Relaxed point defects in LiAg3Ta4O12 (Pm)

Each is one defect in a periodic cell, named by the atoms that it adds and removes. Nearby atoms may have rearranged, and its site needn't be the most stable one. Unless it was free, the lattice is the bulk crystal's, which may come from another functional.

One O vacancy (Ag12Li4O47Ta16), relaxed in r2SCAN:
79
Lattice="-0.0616 0 10.9392 5.5769 -7.7732 5.4482 0 15.5465 0" pbc="T T T"
O 1.231 10.027 1.203
O 1.231 13.292 1.203
Ag 2.732 11.66 2.668
Ag 1.449 3.887 2.804
O 0.007 11.66 3.133
O 1.497 -1.656 3.904
O 1.508 1.474 3.903
O 1.508 6.299 3.903
O 1.497 9.429 3.904
O 2.81 3.887 4.973
O 2.834 -3.887 5.06
Ta 2.639 -1.935 5.405
Li 4.899 0.023 5.402
Ta 2.621 1.951 5.397
Ag 5.407 3.887 5.419
Ta 2.621 5.822 5.397
Li 4.899 7.75 5.402
Ta 2.639 9.708 5.405
Ag 5.443 -3.887 5.532
O 2.88 -0.001 5.808
O 2.88 7.774 5.808
O 1.185 2.19 6.607
O 1.185 5.583 6.607
O 1.228 9.936 6.655
O 1.228 13.384 6.655
O 3.985 2.262 6.935
O 3.985 5.511 6.935
O 4.031 -5.542 6.962
O 4.031 -2.231 6.962
O 5.504 0.092 7.541
O 5.504 7.681 7.541
Ag 2.676 -0.004 8.142
Ag 2.573 3.887 8.109
Ag 2.676 7.777 8.142
Ag 2.718 11.66 8.132
Ta 5.396 -6.08 8.168
Ta 5.396 -1.693 8.168
Ta 5.408 1.976 8.196
Ta 5.408 5.797 8.196
O -0.014 3.887 8.538
O -0.003 11.66 8.494
O 1.494 1.661 9.34
O 1.494 6.112 9.34
O 1.456 -1.652 9.388
O 1.456 9.425 9.388
O 4.318 -1.549 9.699
O 4.321 1.566 9.698
O 4.321 6.207 9.698
O 4.318 9.322 9.699
Ag 5.356 -3.887 10.361
O 2.791 -3.887 10.483
O 2.75 3.887 10.532
Ta 2.576 -1.959 10.928
Ta 2.612 1.943 10.912
Ta 2.612 5.83 10.912
Ta 2.576 9.732 10.928
Ag 5.398 3.887 11.007
Li 4.854 -0.004 11.057
Li 4.854 7.778 11.057
O 2.795 -0.025 11.253
O 2.795 7.798 11.253
O 1.16 2.06 12.091
O 1.16 5.713 12.091
O 3.993 -5.543 12.365
O 3.993 -2.23 12.365
O 3.981 2.203 12.371
O 3.981 5.57 12.371
O 5.433 -0.002 13.131
O 5.433 7.776 13.131
Ta 5.435 -5.842 13.634
Ta 5.435 -1.931 13.634
Ag 2.758 -0.042 13.61
Ta 5.402 1.931 13.648
Ta 5.402 5.842 13.648
Ag 2.758 7.816 13.61
O 4.298 -1.62 15.173
O 4.29 1.619 15.178
O 4.29 6.154 15.178
O 4.298 9.393 15.173
